Relaxed surfaces of NNi4In2Pd2 (P4/mmm)

Miller indices refer to the conventional cell with roughly a = 3.9 Å, c = 7.8 Å. A slab's termination, or an adsorbate's site, needn't be the most stable one. Unless it was free, the lattice is the bulk crystal's, which may come from another functional.

A (001) slab (4 In, 2 N, 8 Ni and 4 Pd atoms), relaxed in r2SCAN with the first 9 atoms held:
18
Lattice="3.8728 0 0 0 3.8728 0 0 0 28.0573" pbc="T T F"
Pd 1.936 0 11.061
Pd 0 1.936 11.061
In 0 0 13.003
Ni 1.936 1.936 13.105
Ni 1.936 0 14.953
Ni 0 1.936 14.953
N 1.936 1.936 14.953
Ni 1.936 1.936 16.801
In 0 0 16.902
N 1.936 1.936 7.17
Ni 1.936 0 7.274
Ni 0 1.936 7.274
Ni 1.936 1.936 9.025
In 0 0 9.112
Pd 1.936 0 18.838
Pd 0 1.936 18.838
Ni 1.936 1.936 20.576
In 0 0 20.882

A (112) slab (20 In, 10 N, 40 Ni and 20 Pd atoms), relaxed in r2SCAN:
90
Lattice="9.5166 0 0 0 10.9539 0 0 0 25.5375" pbc="T T F"
N 7.689 0 7.732
In 4.906 5.473 8.017
In 4.797 0.003 8.079
In 0.074 2.861 8.092
In 0.07 8.091 8.09
Ni 9.364 0.005 8.258
Pd 2.411 1.349 8.273
Pd 2.51 4.139 8.312
Pd 2.51 6.815 8.303
Pd 2.408 9.608 8.264
Ni 7.233 1.558 8.376
Ni 9.447 5.475 8.44
Ni 7.231 9.399 8.38
Ni 4.822 2.7 8.51
Ni 7.222 4.191 8.512
Ni 7.22 6.757 8.514
Ni 4.822 8.253 8.496
N 6.377 2.821 9.433
N 6.371 8.13 9.428
Pd 0.753 1.384 10.43
Pd 0.752 9.569 10.422
Ni 3.308 0 10.505
In 3.165 2.721 10.53
Pd 0.808 4.089 10.502
Ni 3.326 5.477 10.527
Pd 0.811 6.861 10.495
In 3.169 8.234 10.515
In 7.921 0.003 10.57
Ni 5.609 1.367 10.579
Ni 7.874 2.731 10.578
Ni 5.586 4.083 10.635
In 7.951 5.473 10.615
Ni 5.579 6.856 10.62
Ni 7.872 8.221 10.57
Ni 5.601 9.603 10.557
N 4.775 0.008 11.628
N 4.779 5.469 11.663
In 1.617 0.007 12.649
Ni 6.275 0.013 12.738
In 1.636 5.469 12.704
Ni 4.001 1.369 12.769
Pd 8.759 1.369 12.769
Ni 1.726 2.725 12.799
Ni 4.009 4.096 12.783
Pd 8.762 4.101 12.782
Ni 6.283 5.46 12.771
Ni 4.001 6.846 12.769
Pd 8.759 6.846 12.769
Ni 1.718 8.232 12.767
In 6.365 8.223 12.834
Ni 3.992 9.597 12.755
Pd 8.755 9.591 12.756
In 6.385 2.731 12.888
N 3.226 2.731 13.91
N 3.222 8.223 13.875
Ni 2.422 6.836 14.918
In 0.05 8.22 14.923
Ni 2.415 9.609 14.903
Ni 0.127 0.008 14.959
In 4.836 0.018 15.008
Ni 2.392 1.371 14.959
In 0.08 2.735 14.968
Ni 4.693 2.738 15.033
Ni 2.4 4.089 14.981
Ni 0.129 5.471 14.968
In 4.832 5.459 15.023
Pd 7.19 6.831 15.042
Ni 4.675 8.215 15.011
Pd 7.193 9.603 15.036
Pd 7.249 1.354 15.108
Pd 7.249 4.123 15.115
N 1.63 5.562 16.11
N 1.624 10.871 16.104
Ni 3.179 0.038 17.027
Ni 3.179 5.44 17.041
Ni 0.781 6.936 17.023
Ni 0.779 9.501 17.025
Ni 8.071 8.217 17.097
Ni 0.768 1.181 17.162
Ni 0.77 4.293 17.158
Pd 5.491 6.877 17.235
Pd 5.491 9.554 17.225
Pd 5.591 1.39 17.265
Ni 8.154 2.733 17.28
Pd 5.593 4.084 17.273
In 7.931 5.601 17.447
In 7.928 10.832 17.446
In 3.204 2.736 17.459
In 3.095 8.219 17.521
N 0.313 2.738 17.806

A (100) slab (6 In, 3 N, 12 Ni and 6 Pd atoms), relaxed in r2SCAN with the first 9 atoms held:
27
Lattice="3.8728 0 0 0 7.7826 0 0 0 24.022" pbc="T T F"
Ni 1.936 0 11.043
In 0 1.949 11.043
Pd 1.936 3.891 11.043
In 0 5.833 11.043
Ni 0 0 12.979
N 1.936 0 12.979
Ni 1.936 1.848 12.979
Pd 0 3.891 12.979
Ni 1.936 5.935 12.979
In 0 1.902 7.068
Pd 1.936 3.891 7.136
In 0 5.88 7.068
Ni 1.936 0 7.338
Ni 1.936 1.87 9.102
Pd 0 3.891 9.05
Ni 1.936 5.912 9.102
Ni 0 0 9.159
N 1.936 0 9.159
Ni 1.936 0 14.877
In 0 1.989 14.949
In 0 5.794 14.949
Pd 1.936 3.891 14.976
Ni 0 0 16.695
Ni 1.936 1.802 16.712
Ni 1.936 5.981 16.712
N 1.936 0 16.832
Pd 0 3.891 16.945

A (111) slab (16 In, 8 N, 32 Ni and 16 Pd atoms), relaxed in r2SCAN:
72
Lattice="5.4769 0 0 0 16.5007 0 0 0 24.6729" pbc="T T F"
In 2.738 13.626 7.447
Ni 1.445 15.811 7.508
Ni 4.032 15.811 7.508
In 0 5.503 7.703
Ni 2.738 5.681 8.117
Ni 0 13.774 8.078
Pd 1.342 3.322 8.462
Pd 4.135 3.322 8.462
Pd 1.401 11.526 8.463
Pd 4.076 11.526 8.463
N 0 15.581 8.551
N 2.738 7.354 8.689
In 2.738 1.041 8.845
In 0 9.263 8.919
Ni 0 0.864 9.11
Ni 2.738 9.079 9.097
Ni 1.274 7.031 9.717
Ni 4.203 7.031 9.717
Ni 1.271 15.148 9.964
Ni 4.206 15.148 9.964
In 2.738 4.556 10.441
Ni 0 4.737 10.395
Ni 2.738 12.963 10.378
In 0 12.791 10.452
Pd 1.385 2.229 10.981
Pd 4.092 2.229 10.981
N 0 6.458 11.045
Pd 1.363 10.501 11.012
Pd 4.114 10.501 11.012
N 2.738 14.694 11.031
Ni 0 8.202 11.689
Ni 2.738 16.439 11.687
In 0 0.055 11.817
In 2.738 8.277 11.766
Ni 1.384 5.991 12.305
Ni 4.093 5.991 12.305
Ni 1.384 14.215 12.367
Ni 4.093 14.215 12.367
In 0 3.651 12.856
In 2.738 11.93 12.907
Ni 2.738 3.768 12.986
Ni 0 12.004 12.984
N 2.738 5.512 13.641
N 0 13.748 13.627
Pd 1.385 1.477 13.692
Pd 4.092 1.477 13.692
Pd 1.363 9.706 13.661
Pd 4.114 9.706 13.661
In 0 7.415 14.221
In 2.738 15.651 14.232
Ni 2.738 7.244 14.295
Ni 0 15.469 14.278
Ni 1.271 5.058 14.709
Ni 4.206 5.058 14.709
Ni 1.274 13.175 14.956
Ni 4.203 13.175 14.956
Ni 0 2.841 15.563
Ni 2.738 11.127 15.576
In 2.738 2.664 15.828
In 0 10.944 15.754
N 2.738 12.852 15.984
N 0 4.625 16.122
Pd 1.342 0.384 16.211
Pd 4.135 0.384 16.211
Pd 1.401 8.68 16.21
Pd 4.076 8.68 16.21
Ni 0 6.432 16.595
Ni 2.738 14.525 16.556
In 0 14.703 16.97
Ni 1.445 4.395 17.165
Ni 4.032 4.395 17.165
In 2.738 6.58 17.226
